Relaxed structures: C2/m BaBiO3(20-1) on P-3m1 Tm2O2S(0001)

2 cells of BaBiO3(20-1) on 6 of Tm2O2S(0001), with [1-12] along [1-100]; the film is strained by +4.7% and +4.2% in the plane and −3.3% along its normal. The learned potential PET-MAD placed the film on the substrate, for up to three pairs of terminations. DFT then relaxed up to 6 Å on each side of the interface, with the rest of the substrate held and the rest of the film rigid, and the same atoms of each slab alone.

The interface (20 Ba, 20 Bi, 96 O, 18 S and 36 Tm atoms), relaxed in r2SCAN+rVV10:
190
Lattice="0 6.418 0 -11.1163 0 0 0 0 57.6" pbc="T T F"
O -7.411 2.14 6.772
O -3.706 2.14 6.772
O -0.001 2.14 6.772
O -9.264 5.349 6.772
O -5.559 5.349 6.772
O -1.853 5.349 6.772
Tm -9.265 1.07 7.393
Tm -5.56 1.07 7.393
Tm -1.854 1.07 7.393
Tm -7.412 4.279 7.393
Tm -3.707 4.279 7.393
Tm -0.002 4.279 7.393
S -7.412 0.001 9.292
S -3.707 0.001 9.292
S -0.001 0.001 9.292
S -9.265 3.21 9.292
S -5.559 3.21 9.292
S -1.854 3.21 9.292
Tm -7.413 2.139 11.181
Tm -3.708 2.139 11.181
Tm -0.002 2.139 11.181
Tm -9.266 5.348 11.181
Tm -5.56 5.348 11.181
Tm -1.855 5.348 11.181
O -9.264 1.07 11.801
O -5.558 1.07 11.801
O -1.853 1.07 11.801
O -7.411 4.279 11.801
O -3.705 4.279 11.801
O 0 4.279 11.801
O -7.411 2.139 13.474
O -3.705 2.139 13.474
O 0 2.139 13.474
O -9.264 5.348 13.474
O -5.558 5.348 13.474
O -1.853 5.348 13.474
Tm -9.264 1.07 14.039
Tm -5.558 1.07 14.039
Tm -1.853 1.07 14.039
Tm -7.411 4.279 14.039
Tm -3.705 4.279 14.039
Tm 0 4.279 14.039
S -7.411 0 15.875
S -3.705 0 15.875
S 0 0 15.875
S -9.264 3.209 15.875
S -5.558 3.209 15.875
S -1.853 3.209 15.875
Tm -7.411 2.139 17.71
Tm -3.705 2.139 17.71
Tm 0 2.139 17.71
Tm -9.264 5.348 17.71
Tm -5.558 5.348 17.71
Tm -1.853 5.348 17.71
O -9.264 1.07 18.275
O -5.558 1.07 18.275
O -1.853 1.07 18.275
O -7.411 4.279 18.275
O -3.705 4.279 18.275
O 0 4.279 18.275
O -7.403 2.145 19.941
O -3.709 2.147 19.945
O -0.003 2.142 19.942
O -9.257 5.337 19.95
O -1.859 5.344 19.938
O -5.558 5.35 19.952
Tm -9.264 1.068 20.495
Tm -5.549 1.076 20.517
Tm -1.863 1.072 20.512
Tm -7.399 4.274 20.51
Tm -3.704 4.282 20.525
Tm -0.014 4.276 20.504
S -7.395 0.05 22.348
S -9.225 3.158 22.341
S -0.043 6.415 22.286
S -3.688 0.003 22.36
S -5.551 3.205 22.393
S -1.878 3.222 22.368
Tm -9.355 5.391 23.884
Tm -0.055 2.134 24.029
Tm -5.473 5.395 24.086
Tm -3.668 2.091 24.152
Tm -7.442 2.092 24.471
O -7.354 4.398 24.698
O -9.474 0.939 24.807
O -5.522 1.052 24.812
O -10.964 4.204 24.82
O -1.803 1.104 24.87
O -3.735 4.226 25.019
Tm -1.737 5.329 25.083
O -7.925 2.461 26.587
Bi -8.447 4.437 26.716
O -1.42 5.338 27.208
Ba -10.342 1.149 27.574
Ba -4.195 3.975 27.649
O -4.312 0.183 27.907
O -1.588 2.473 27.896
O -6.838 4.896 27.979
O -9.915 3.737 28.255
Bi -6.16 0.472 28.673
Bi -0.793 4.097 28.809
Ba -2.625 0.846 29.796
O -8.675 1.045 29.785
O -5.412 2.738 29.843
O -2.723 4.374 29.924
O -0.221 5.869 29.853
Ba -8.033 3.759 30.153
O -0.184 2.542 30.434
O -5.603 5.786 30.458
Bi -10.14 0.814 31.205
Bi -4.496 4.02 31.216
O -3.574 2.278 32.028
O -9.132 5.487 32.028
Ba -6.432 0.905 32.455
Ba -0.874 4.114 32.455
O -0.609 0.559 32.575
O -9.091 2.104 32.594
O -6.168 3.768 32.575
O -3.533 5.313 32.594
Bi -2.71 0.848 33.637
Bi -8.269 4.057 33.637
O -4.806 1.129 34.693
O -1.888 2.803 34.677
O -10.364 4.338 34.693
O -7.446 6.012 34.677
Ba -10.107 0.794 34.817
Ba -4.549 4.003 34.817
O -7.409 2.619 35.244
O -1.851 5.828 35.244
Bi -6.432 0.878 36.064
Bi -0.874 4.087 36.064
O -11.02 2.339 36.886
O -5.461 5.548 36.886
Ba -2.762 0.966 37.313
Ba -8.32 4.175 37.313
O -8.055 0.62 37.433
O -2.497 3.829 37.433
O -5.421 2.165 37.451
O -10.979 5.374 37.451
Bi -10.156 0.909 38.495
Bi -4.598 4.118 38.495
O -9.334 2.864 39.535
O -3.776 6.073 39.535
O -1.136 1.19 39.551
O -6.694 4.399 39.551
Ba -6.436 0.855 39.675
Ba -0.878 4.064 39.675
O -3.739 2.68 40.102
O -9.297 5.889 40.102
Bi -2.761 0.939 40.922
Bi -8.32 4.148 40.922
O -7.349 2.4 41.743
O -1.791 5.609 41.743
Ba -10.208 1.027 42.17
Ba -4.65 4.236 42.17
O -4.385 0.681 42.29
O -1.751 2.226 42.309
O -9.943 3.89 42.29
O -7.309 5.435 42.309
Bi -6.486 0.97 43.352
Bi -0.928 4.179 43.352
O -8.582 1.251 44.408
O -5.664 2.925 44.392
O -3.024 4.46 44.408
O -0.105 6.134 44.392
Ba -2.766 0.916 44.532
Ba -8.324 4.125 44.532
O -0.068 2.741 44.959
O -5.626 5.95 44.959
Bi -4.648 4.262 45.723
Bi -10.243 1.01 45.788
O -9.122 5.691 46.59
O -3.764 2.153 46.658
O -0.86 0.682 47.035
Ba -6.671 1.268 46.973
O -3.396 5.463 46.976
O -6.076 3.975 47.147
O -9.355 2.25 47.21
Ba -0.904 4.191 47.291
Bi -2.908 0.883 48.122
Bi -8.457 4.591 48.386
O -4.892 0.53 48.996
O -2.184 2.538 49.078
O -10.315 4.781 49.195
O -7.853 0.168 49.267
Ba -4.291 4.158 49.259
O -2.058 5.929 49.343
Ba -10.761 0.878 49.395
O -6.521 2.855 49.947
Bi -6.335 0.946 50.501

The strained slab of C2/m BaBiO3(20-1) alone (20 Ba, 20 Bi and 60 O atoms), relaxed in r2SCAN+rVV10:
100
Lattice="0 6.418 0 -11.1163 0 0 0 0 38.4" pbc="T T F"
Bi -8.416 4.106 7.191
O -8.227 2.203 7.763
Ba -4.02 4.14 8.322
O -1.602 5.516 8.342
Ba -10.473 0.893 8.447
O -6.905 4.884 8.429
O -4.445 0.267 8.484
O -1.469 2.492 8.619
O -9.875 4.517 8.662
Bi -6.294 0.445 9.307
Bi -0.745 4.156 9.563
Ba -2.744 0.831 10.414
O -8.657 1.051 10.546
O -5.375 2.8 10.46
Ba -8.095 3.76 10.707
O -2.747 4.334 10.667
O -0.235 6.002 10.702
O -10.957 2.898 11.008
O -5.602 5.779 11.082
Bi -4.501 4.024 11.907
Bi -10.093 0.772 11.965
O -3.566 2.291 12.734
O -9.124 5.5 12.734
Ba -6.425 0.918 13.161
Ba -0.867 4.127 13.161
O -0.602 0.571 13.281
O -9.084 2.117 13.3
O -6.16 3.78 13.281
O -3.526 5.326 13.3
Bi -2.703 0.861 14.343
Bi -8.261 4.07 14.343
O -4.799 1.142 15.399
O -1.88 2.815 15.383
O -10.357 4.351 15.399
O -7.439 6.024 15.383
Ba -10.099 0.807 15.523
Ba -4.541 4.016 15.523
O -7.401 2.631 15.95
O -1.843 5.84 15.95
Bi -6.424 0.89 16.77
Bi -0.866 4.099 16.77
O -11.012 2.352 17.591
O -5.454 5.561 17.591
Ba -2.755 0.979 18.019
Ba -8.313 4.188 18.019
O -8.048 0.632 18.139
O -2.49 3.841 18.139
O -5.413 2.178 18.157
O -10.972 5.387 18.157
Bi -10.149 0.922 19.2
Bi -4.591 4.131 19.2
O -9.326 2.876 20.241
O -3.768 6.085 20.241
O -1.129 1.203 20.257
O -6.687 4.412 20.257
Ba -6.429 0.868 20.381
Ba -0.871 4.077 20.381
O -3.731 2.692 20.808
O -9.289 5.901 20.808
Bi -2.754 0.951 21.627
Bi -8.312 4.16 21.627
O -7.342 2.413 22.449
O -1.784 5.622 22.449
Ba -10.201 1.04 22.876
Ba -4.643 4.249 22.876
O -4.378 0.693 22.996
O -1.743 2.239 23.015
O -9.936 3.902 22.996
O -7.301 5.448 23.015
Bi -6.479 0.983 24.058
Bi -0.921 4.192 24.058
O -8.575 1.264 25.114
O -5.656 2.937 25.098
O -3.017 4.473 25.114
O -0.098 6.146 25.098
Ba -2.759 0.929 25.238
Ba -8.317 4.138 25.238
O -0.061 2.753 25.665
O -5.619 5.962 25.665
Bi -4.641 4.275 26.429
Bi -10.236 1.023 26.494
O -9.114 5.704 27.295
O -3.756 2.165 27.363
O -0.852 0.695 27.741
Ba -6.663 1.28 27.679
O -3.389 5.476 27.681
O -9.348 2.263 27.916
O -6.068 3.988 27.853
Ba -0.897 4.203 27.997
Bi -2.901 0.896 28.827
Bi -8.449 4.604 29.092
O -4.885 0.543 29.702
O -2.177 2.551 29.783
O -10.307 4.794 29.901
O -7.846 0.18 29.973
Ba -4.284 4.171 29.965
O -2.05 5.942 30.049
Ba -10.754 0.891 30.101
O -6.514 2.867 30.653
Bi -6.327 0.959 31.207

The interface (20 Ba, 20 Bi, 96 O, 18 S and 36 Tm atoms), relaxed in r2SCAN+rVV10:
190
Lattice="0 6.418 0 -11.1163 0 0 0 0 57.6" pbc="T T F"
O -7.411 2.14 6.839
O -3.706 2.14 6.839
O -0.001 2.14 6.839
O -9.264 5.349 6.839
O -5.559 5.349 6.839
O -1.853 5.349 6.839
Tm -9.265 1.07 7.46
Tm -5.56 1.07 7.46
Tm -1.854 1.07 7.46
Tm -7.412 4.279 7.46
Tm -3.707 4.279 7.46
Tm -0.002 4.279 7.46
S -7.412 0.001 9.359
S -3.707 0.001 9.359
S -0.001 0.001 9.359
S -9.265 3.21 9.359
S -5.559 3.21 9.359
S -1.854 3.21 9.359
Tm -7.413 2.139 11.248
Tm -3.708 2.139 11.248
Tm -0.002 2.139 11.248
Tm -9.266 5.348 11.248
Tm -5.56 5.348 11.248
Tm -1.855 5.348 11.248
O -9.264 1.07 11.868
O -5.558 1.07 11.868
O -1.853 1.07 11.868
O -7.411 4.279 11.868
O -3.705 4.279 11.868
O 0 4.279 11.868
O -7.411 2.139 13.542
O -3.705 2.139 13.542
O 0 2.139 13.542
O -9.264 5.348 13.542
O -5.558 5.348 13.542
O -1.853 5.348 13.542
Tm -9.264 1.07 14.106
Tm -5.558 1.07 14.106
Tm -1.853 1.07 14.106
Tm -7.411 4.279 14.106
Tm -3.705 4.279 14.106
Tm 0 4.279 14.106
S -7.411 0 15.942
S -3.705 0 15.942
S 0 0 15.942
S -9.264 3.209 15.942
S -5.558 3.209 15.942
S -1.853 3.209 15.942
Tm -7.411 2.139 17.777
Tm -3.705 2.139 17.777
Tm 0 2.139 17.777
Tm -9.264 5.348 17.777
Tm -5.558 5.348 17.777
Tm -1.853 5.348 17.777
O -9.264 1.07 18.342
O -5.558 1.07 18.342
O -1.853 1.07 18.342
O -7.411 4.279 18.342
O -3.705 4.279 18.342
O 0 4.279 18.342
O -7.421 2.123 20.008
O -3.702 2.128 20.002
O 0 2.144 20.012
O -5.565 5.33 20.005
O -9.264 5.359 20.014
O -1.849 5.354 20.018
Tm -5.552 1.038 20.551
Tm -9.276 1.074 20.581
Tm -1.853 1.076 20.592
Tm -7.427 4.264 20.557
Tm -3.688 4.266 20.568
Tm -0.004 4.283 20.591
S -5.569 3.102 22.304
S -1.861 3.19 22.432
S -9.28 3.259 22.413
S -3.74 6.413 22.409
S -11.082 0.032 22.451
S -7.407 6.387 22.467
Tm -5.515 5.026 23.874
Tm -7.445 2.147 24.071
Tm -1.854 5.365 24.086
Tm -11.091 2.216 24.209
Tm -9.299 5.42 24.786
O -9.228 1.236 24.917
O -7.361 4.215 24.898
O -0.106 4.311 24.881
O -3.706 4.432 24.893
O -1.693 0.999 25.072
O -5.664 1.588 25.251
Tm -3.468 2.328 25.475
Bi -5.498 6.245 26.667
O -9.343 5.269 26.97
O -2.309 3.079 27.181
O -3.982 1.05 27.401
Ba -7.614 3.127 27.457
Ba -1.2 0.219 27.582
O -6.935 0.531 27.985
O -5.021 4.309 28.031
O -9.892 1.614 28.118
Bi -8.938 6.324 28.745
Bi -3.552 2.983 28.815
O -8.122 4.587 29.627
O -2.208 1.497 29.716
O -10.78 5.856 29.868
Ba -10.912 3.102 30.036
O -2.63 4.435 30.046
Ba -5.339 6.121 30.121
O -4.993 2.421 30.238
O -8.113 1.049 30.4
Bi -7.157 2.852 31.234
Bi -1.58 6.226 31.172
O -3.652 0.01 32.279
O -0.733 1.683 32.263
O -9.21 3.219 32.279
O -6.291 4.892 32.263
Ba -3.394 2.883 32.403
Ba -8.952 6.092 32.403
O -6.254 1.499 32.831
O -0.696 4.708 32.831
Bi -10.835 2.967 33.65
Bi -5.277 6.176 33.65
O -9.865 1.219 34.472
O -4.307 4.428 34.472
Ba -7.165 3.055 34.899
Ba -1.607 6.264 34.899
O -4.266 1.045 35.037
O -1.342 2.709 35.019
O -9.824 4.254 35.037
O -6.901 5.918 35.019
Bi -3.444 2.998 36.081
Bi -9.002 6.207 36.081
O -11.098 0.07 37.137
O -8.179 1.744 37.121
O -5.54 3.279 37.137
O -2.621 4.953 37.121
Ba -10.84 2.944 37.261
Ba -5.282 6.153 37.261
O -2.584 1.56 37.688
O -8.142 4.769 37.688
Bi -7.165 3.028 38.508
Bi -1.607 6.237 38.508
O -6.195 1.28 39.329
O -0.636 4.489 39.329
Ba -3.495 3.116 39.756
Ba -9.053 6.325 39.756
O -0.596 1.106 39.895
O -8.789 2.77 39.876
O -6.154 4.315 39.895
O -3.23 5.979 39.876
Bi -10.89 3.059 40.938
Bi -5.332 6.268 40.938
O -7.427 0.132 41.994
O -4.509 1.805 41.978
O -1.869 3.34 41.994
O -10.067 5.014 41.978
Ba -7.17 3.005 42.118
Ba -1.611 6.214 42.118
O -10.03 1.621 42.545
O -4.472 4.83 42.545
Bi -3.495 3.089 43.365
Bi -9.053 6.298 43.365
O -2.524 1.341 44.187
O -8.083 4.55 44.187
Ba -10.941 3.177 44.614
Ba -5.383 6.386 44.614
O -5.118 2.831 44.734
O -10.677 6.04 44.734
O -8.042 1.167 44.752
O -2.484 4.376 44.752
Bi -7.223 3.191 45.779
Bi -1.615 6.281 45.758
O -9.267 3.315 46.824
O -3.828 6.389 46.838
Ba -3.448 3.019 46.923
O -6.481 5.016 46.928
O -0.84 1.757 47.005
Ba -8.879 0.111 47.212
O -1.013 4.731 47.283
O -6.338 1.657 47.501
Bi -10.933 3.246 48.227
Bi -5.315 6.357 48.287
O -4.458 4.233 49.079
O -9.987 1.685 49.16
O -10.01 4.797 49.209
Ba -7.535 3.534 49.266
Ba -0.98 0.117 49.351
O -3.837 1.172 49.416
O -1.582 3.018 49.644
O -6.802 6.035 49.587
Bi -3.496 2.986 50.421

The strained slab of C2/m BaBiO3(20-1) alone (20 Ba, 20 Bi and 60 O atoms), relaxed in r2SCAN+rVV10:
100
Lattice="0 6.418 0 -11.1163 0 0 0 0 38.4" pbc="T T F"
Bi -5.351 5.879 7.299
O -2.096 3.414 8.144
O -7.061 0.088 8.314
O -4.049 0.682 8.336
O -9.797 4.534 8.343
Ba -7.755 2.795 8.42
Ba -1.319 5.995 8.423
O -5.142 4.183 8.511
O -9.963 1.22 8.616
Bi -3.499 2.808 9.437
Bi -9.027 6.037 9.49
O -2.174 1.345 10.345
Ba -11.006 2.877 10.535
O -7.925 4.49 10.509
Ba -5.379 6.041 10.745
O -5.047 2.388 10.755
O -2.766 4.343 10.792
O -10.775 5.764 10.793
O -8.138 1.055 10.864
Bi -1.631 6.091 11.93
Bi -7.245 2.854 11.975
O -0.796 1.607 12.955
O -9.272 3.143 12.971
O -6.354 4.816 12.955
O -3.714 6.352 12.971
Ba -3.456 2.807 13.095
Ba -9.014 6.016 13.095
O -6.317 1.423 13.522
O -0.758 4.632 13.522
Bi -10.898 2.891 14.342
Bi -5.339 6.1 14.342
O -9.927 1.143 15.163
O -4.369 4.353 15.163
Ba -7.228 2.979 15.59
Ba -1.67 6.188 15.59
O -4.329 0.969 15.729
O -1.405 2.633 15.71
O -9.887 4.178 15.729
O -6.963 5.842 15.71
Bi -3.506 2.922 16.772
Bi -9.064 6.131 16.772
O -8.242 1.668 17.812
O -5.602 3.204 17.828
O -2.683 4.877 17.812
O -0.044 6.413 17.828
Ba -10.902 2.868 17.952
Ba -5.344 6.077 17.952
O -2.646 1.484 18.379
O -8.204 4.693 18.379
Bi -7.227 2.952 19.199
Bi -1.669 6.161 19.199
O -6.257 1.204 20.02
O -0.699 4.413 20.02
Ba -3.558 3.04 20.448
Ba -9.116 6.249 20.448
O -0.658 1.03 20.586
O -8.851 2.694 20.567
O -6.217 4.239 20.586
O -3.293 5.903 20.567
Bi -10.952 2.983 21.629
Bi -5.394 6.192 21.629
O -7.49 0.056 22.686
O -4.571 1.729 22.67
O -1.932 3.265 22.686
O -10.13 4.938 22.67
Ba -7.232 2.929 22.809
Ba -1.674 6.138 22.809
O -10.092 1.545 23.237
O -4.534 4.754 23.237
Bi -3.557 3.013 24.056
Bi -9.115 6.222 24.056
O -2.587 1.266 24.878
O -8.145 4.474 24.878
Ba -11.004 3.101 25.305
Ba -5.446 6.31 25.305
O -8.104 1.091 25.444
O -5.181 2.755 25.425
O -2.546 4.3 25.444
O -10.739 5.964 25.425
Bi -1.678 6.205 26.449
Bi -7.285 3.115 26.471
O -9.33 3.239 27.515
O -3.891 6.313 27.529
Ba -3.51 2.943 27.614
O -6.544 4.94 27.619
O -0.903 1.681 27.696
Ba -8.941 0.035 27.903
O -1.076 4.655 27.974
O -6.401 1.581 28.192
Bi -10.996 3.17 28.918
Bi -5.377 6.282 28.978
O -4.52 4.157 29.771
O -10.05 1.61 29.851
O -10.073 4.721 29.9
Ba -1.043 0.041 30.042
Ba -7.597 3.458 29.957
O -3.899 1.096 30.108
O -1.645 2.942 30.335
O -6.864 5.959 30.278
Bi -3.558 2.91 31.112
